Relaxed crystal structures

Na2Zn11Mo12O48 (P1), relaxed in HSE06:
{"group": "P1", "cell": {"a": 9.761, "b": 10.844, "c": 11.362, "alpha": 114.01, "beta": 99.39, "gamma": 93.33}, "sites": [["Na", "1a", 0.0089, 0.0306, 0.0052], ["Na", "1a", 0.4944, 0.4828, 0.4963], ["Zn", "1a", 0.1126, 0.9197, 0.4056], ["Zn", "1a", 0.1228, 0.5858, 0.8982], ["Zn", "1a", 0.1412, 0.4803, 0.5903], ["Zn", "1a", 0.367, 0.0128, 0.9129], ["Zn", "1a", 0.3728, 0.9009, 0.6074], ["Zn", "1a", 0.3781, 0.5632, 0.0962], ["Zn", "1a", 0.6194, 0.4275, 0.9192], ["Zn", "1a", 0.626, 0.093, 0.3938], ["Zn", "1a", 0.6493, 0.9844, 0.0837], ["Zn", "1a", 0.8576, 0.5166, 0.4075], ["Zn", "1a", 0.8884, 0.0702, 0.5938], ["Mo", "1a", 0.0645, 0.8223, 0.6602], ["Mo", "1a", 0.1371, 0.2661, 0.8974], ["Mo", "1a", 0.1818, 0.5908, 0.3611], ["Mo", "1a", 0.3178, 0.9043, 0.1458], ["Mo", "1a", 0.3742, 0.2159, 0.5924], ["Mo", "1a", 0.4326, 0.6709, 0.8456], ["Mo", "1a", 0.5591, 0.3199, 0.158], ["Mo", "1a", 0.6246, 0.7792, 0.4075], ["Mo", "1a", 0.686, 0.0887, 0.8501], ["Mo", "1a", 0.8163, 0.4036, 0.6445], ["Mo", "1a", 0.8734, 0.7208, 0.0947], ["Mo", "1a", 0.937, 0.1726, 0.3503], ["O", "1a", 0.0007, 0.0783, 0.4388], ["O", "1a", 0.0246, 0.2427, 0.9885], ["O", "1a", 0.0067, 0.526, 0.3004], ["O", "1a", 0.0226, 0.134, 0.2253], ["O", "1a", 0.0244, 0.6414, 0.5689], ["O", "1a", 0.045, 0.2025, 0.7352], ["O", "1a", 0.2022, 0.4467, 0.951], ["O", "1a", 0.2027, 0.7748, 0.4527], ["O", "1a", 0.227, 0.9389, 0.271], ["O", "1a", 0.2471, 0.9768, 0.0411], ["O", "1a", 0.2514, 0.3195, 0.5724], ["O", "1a", 0.2476, 0.6128, 0.7783], ["O", "1a", 0.25, 0.875, 0.7271], ["O", "1a", 0.2561, 0.5218, 0.4692], ["O", "1a", 0.2716, 0.1686, 0.908], ["O", "1a", 0.2693, 0.554, 0.2326], ["O", "1a", 0.297, 0.0463, 0.556], ["O", "1a", 0.3006, 0.7227, 0.0556], ["O", "1a", 0.4654, 0.2915, 0.7525], ["O", "1a", 0.4718, 0.8525, 0.9417], ["O", "1a", 0.4611, 0.352, 0.2751], ["O", "1a", 0.4952, 0.9759, 0.2192], ["O", "1a", 0.4942, 0.2063, 0.4888], ["O", "1a", 0.4979, 0.5785, 0.9327], ["O", "1a", 0.502, 0.4158, 0.0671], ["O", "1a", 0.5071, 0.0114, 0.78], ["O", "1a", 0.5064, 0.792, 0.5119], ["O", "1a", 0.5096, 0.629, 0.714], ["O", "1a", 0.5351, 0.1362, 0.0611], ["O", "1a", 0.5297, 0.7046, 0.2478], ["O", "1a", 0.6929, 0.2645, 0.9326], ["O", "1a", 0.7036, 0.9474, 0.4415], ["O", "1a", 0.7249, 0.4365, 0.768], ["O", "1a", 0.7432, 0.4761, 0.5411], ["O", "1a", 0.731, 0.3791, 0.2438], ["O", "1a", 0.7611, 0.8354, 0.0776], ["O", "1a", 0.7538, 0.115, 0.2766], ["O", "1a", 0.7468, 0.676, 0.4289], ["O", "1a", 0.7618, 0.0225, 0.9591], ["O", "1a", 0.7751, 0.0527, 0.7225], ["O", "1a", 0.7766, 0.5651, 0.0547], ["O", "1a", 0.7967, 0.2209, 0.5513], ["O", "1a", 0.9648, 0.7865, 0.2579], ["O", "1a", 0.9714, 0.3534, 0.4467], ["O", "1a", 0.9878, 0.8685, 0.7918], ["O", "1a", 0.9947, 0.4731, 0.7183], ["O", "1a", 0.9953, 0.6998, 0.9903], ["O", "1a", 0.9981, 0.911, 0.5676]]}

Na2ZnSi2O6 (Fdd2), relaxed in HSE06:
{"group": "Fdd2", "cell": {"a": 7.145, "b": 21.423, "c": 7.481}, "sites": [["Na", "16b", 0.0164, 0.172, 0], ["Zn", "8a", 0, 0, 0.0208], ["Si", "16b", 0.0377, 0.1668, 0.5468], ["O", "16b", 0.0328, 0.2679, 0.1244], ["O", "16b", 0.0473, 0.4222, 0.652], ["O", "16b", 0.1038, 0.1216, 0.7161]]}

Na3Zn2SbO6 (C2/m), relaxed in HSE06:
{"group": "C2/m", "cell": {"a": 5.37, "b": 9.277, "c": 5.666, "beta": 108.57}, "sites": [["Na", "2a", 0, 0, 0], ["Na", "4g", 0, 0.3266, 0], ["Zn", "4h", 0, 0.1661, 0.5], ["Sb", "2d", 0, 0.5, 0.5], ["O", "4i", 0.2569, 0, 0.7036], ["O", "8j", 0.2241, 0.3439, 0.7057]]}

NaZnAs (Pnma), relaxed in HSE06:
{"group": "Pnma", "cell": {"a": 7.35, "b": 4.269, "c": 7.478}, "sites": [["Na", "4c", 0.0082, 0.25, 0.6762], ["Zn", "4c", 0.1524, 0.25, 0.0781], ["As", "4c", 0.2936, 0.25, 0.3949]]}

Na2Zn2O3 (P21/c), relaxed in HSE06:
{"group": "P2_1/c", "cell": {"a": 5.825, "b": 5.908, "c": 5.931, "beta": 118.18}, "sites": [["Na", "4e", 0.1353, 0.1547, 0.4052], ["Zn", "4e", 0.3405, 0.6207, 0.5787], ["O", "2a", 0, 0, 0], ["O", "4e", 0.3605, 0.5911, 0.2459]]}

Na2Zn2Si2O7 (Ama2), relaxed in HSE06:
{"group": "Ama2", "cell": {"a": 13.674, "b": 9.307, "c": 5.111}, "sites": [["Na", "4a", 0, 0, 0], ["Na", "4b", 0.25, 0.0346, 0.0139], ["Zn", "8c", 0.0796, 0.2155, 0.553], ["Si", "8c", 0.1402, 0.3814, 0.044], ["O", "4b", 0.25, 0.317, 0.1179], ["O", "8c", 0.0631, 0.2685, 0.1803], ["O", "8c", 0.1257, 0.3876, 0.7316], ["O", "8c", 0.1286, 0.0377, 0.6778]]}

Na6ZnO4 (P63mc), relaxed in HSE06:
{"group": "P6_3mc", "cell": {"a": 7.543, "c": 5.833}, "sites": [["Na", "6c", 0.1424, 0.8576, 0], ["Na", "6c", 0.463, 0.537, 0.3312], ["Zn", "2b", "1/3", "2/3", 0.723], ["O", "2b", "1/3", "2/3", 0.0607], ["O", "6c", 0.1887, 0.8113, 0.6102]]}

Na2ZnSi3O8 (P21), relaxed in HSE06:
{"group": "P2_1", "cell": {"a": 6.411, "b": 8.664, "c": 6.712, "beta": 103.63}, "sites": [["Na", "2a", 0.0926, 0, 0.474], ["Na", "2a", 0.3327, 0.4422, 0.221], ["Zn", "2a", 0.4633, 0.6309, 0.6101], ["Si", "2a", 0.0937, 0.1365, 0.9883], ["Si", "2a", 0.251, 0.819, 0.9003], ["Si", "2a", 0.3544, 0.3009, 0.7319], ["O", "2a", 0.0802, 0.9619, 0.8916], ["O", "2a", 0.1374, 0.255, 0.8132], ["O", "2a", 0.1531, 0.6685, 0.9939], ["O", "2a", 0.2523, 0.1534, 0.206], ["O", "2a", 0.285, 0.7955, 0.6753], ["O", "2a", 0.2924, 0.4423, 0.5744], ["O", "2a", 0.44, 0.1483, 0.644], ["O", "2a", 0.476, 0.8639, 0.0585]]}

Na2ZnV2O7 (P-421m), relaxed in HSE06:
{"group": "P-42_1m", "cell": {"a": 8.293, "c": 5.13}, "sites": [["Na", "4e", 0.1668, 0.6668, 0.4945], ["Zn", "2a", 0, 0, 0], ["V", "4e", 0.3557, 0.8557, 0.0764], ["O", "2c", 0, 0.5, 0.8022], ["O", "4e", 0.3529, 0.8529, 0.7592], ["O", "8f", 0.0945, 0.174, 0.7974]]}
